Relaxed surfaces of TaSiIr (F-43m)

Miller indices refer to the conventional cell with roughly a = 5.9 Å. A slab's termination, or an adsorbate's site, needn't be the most stable one. Unless it was free, the lattice is the bulk crystal's, which may come from another functional.

A (111) slab (5 Ir, 5 Si and 5 Ta atoms), relaxed in r2SCAN with the first 7 atoms held:
15
Lattice="4.1842 0 0 -2.0921 3.6236 0 0 0 30.2738" pbc="T T F"
Ir 0 0 11.72
Ta 0 2.416 12.575
Si 0 0 14.283
Ir 0 2.416 15.137
Ta 2.092 1.208 15.991
Si 0 2.416 17.699
Ir 2.092 1.208 18.553
Si 0 2.416 7.793
Ir 2.092 1.208 8.377
Ta 0 0 9.131
Si 2.092 1.208 10.876
Ta 0 0 19.386
Si 2.092 1.208 21.147
Ir 0 0 21.952
Ta 0 2.416 22.755

A (110) slab (7 Ir, 7 Si and 7 Ta atoms), relaxed in r2SCAN:
21
Lattice="4.1842 0 0 0 5.9174 0 0 0 27.4526" pbc="T T F"
Ta 0 5.82 7.42
Ir 2.092 1.39 7.596
Si 0 2.824 7.552
Ta 2.092 3.003 9.523
Ir 0 4.502 9.544
Si 2.092 0.021 9.556
Ta 0 0.048 11.636
Ir 2.092 1.52 11.634
Si 0 2.997 11.641
Si 2.092 0.042 13.726
Ta 2.092 3.004 13.726
Ir 0 4.484 13.726
Ta 0 0.048 15.816
Ir 2.092 1.52 15.819
Si 0 2.997 15.812
Si 2.092 0.021 17.897
Ta 2.092 3.003 17.929
Ir 0 4.502 17.909
Ir 2.092 1.39 19.857
Si 0 2.824 19.9
Ta 0 5.82 20.032

A (331) slab (10 Ir, 10 Si and 10 Ta atoms), relaxed in r2SCAN with the first 12 atoms held:
30
Lattice="4.1842 0 0 2.0921 9.1193 0 0 0 27.7966" pbc="T T F"
Si 4.184 3.84 11.523
Ir 2.092 2.4 11.862
Ta 4.184 0.96 12.201
Si 2.092 7.199 12.88
Ir 4.184 5.76 13.22
Ta 2.092 4.32 13.559
Si 2.092 1.44 14.238
Ir 0 0 14.577
Ta 4.184 7.679 14.916
Si 4.184 4.8 15.595
Ir 2.092 3.36 15.935
Ta 4.184 1.92 16.274
Si 4.184 2.542 7.822
Ir 2.092 1.262 7.997
Ta 2.092 8.891 8.154
Si 2.092 6.151 8.903
Ir 4.184 4.761 9.179
Ta 2.092 3.341 9.427
Si 2.092 0.433 10.221
Ir 2.092 8.157 10.53
Ta 4.184 6.701 10.832
Si 2.092 8.186 16.978
Ir 4.184 6.775 17.283
Ta 2.092 5.316 17.598
Si 2.092 2.336 18.333
Ir 4.184 0.936 18.671
Ta 4.184 8.575 19.034
Si 4.184 5.643 19.606
Ir 2.091 4.227 19.84
Ta 4.183 2.883 20.3

A (311) slab (18 Ir, 18 Si and 18 Ta atoms), relaxed in r2SCAN with the first 24 atoms held:
54
Lattice="7.2473 0 0 2.4158 8.0121 0 0 0 30.9574" pbc="T T F"
Ta 1.208 1.821 12.356
Ta 2.416 5.827 12.356
Ir 6.039 2.549 12.802
Ir 7.247 6.555 12.802
Si 3.624 3.278 13.248
Si 4.832 7.284 13.248
Ta 4.832 0.728 14.141
Ta 6.039 4.734 14.141
Ir 2.416 1.457 14.587
Ir 3.624 5.463 14.587
Si 7.247 2.185 15.033
Si 8.455 6.191 15.033
Ta 2.416 3.642 15.925
Ta 3.624 7.648 15.925
Ir 6.039 0.364 16.371
Ir 7.247 4.37 16.371
Si 3.624 1.093 16.817
Si 4.832 5.099 16.817
Ta 6.039 2.549 17.709
Ta 7.247 6.555 17.709
Ir 3.624 3.278 18.155
Ir 4.832 7.284 18.155
Si 0 0 18.601
Si 1.208 4.006 18.601
Ir 1.335 1.762 7.763
Si 6.43 2.432 8.336
Si 7.487 6.483 8.276
Ta 1.439 4.192 8.73
Ta 2.49 7.733 8.739
Ir 4.962 0.698 9.31
Ir 6.206 4.675 9.306
Si 3.738 5.428 9.648
Si 2.542 1.419 9.734
Ta 4.835 2.921 10.555
Ta 6.023 6.911 10.572
Ir 2.418 3.652 11.017
Ir 3.613 7.64 11.025
Si 6.054 0.359 11.474
Si 7.27 4.363 11.477
Ta 2.439 1.439 19.495
Ta 3.619 5.473 19.48
Ir 7.257 2.168 19.923
Ir 8.45 6.213 19.935
Si 4.884 2.873 20.38
Si 6.085 6.93 20.419
Ta 7.268 4.355 21.271
Ta 6.25 0.305 21.412
Ir 3.711 1.079 21.702
Ir 4.845 5.091 21.672
Si 1.222 1.822 22.141
Si 2.393 5.833 22.172
Ta 4.446 7.413 22.669
Ta 3.68 3.258 22.917
Ir 1.376 3.936 23.311
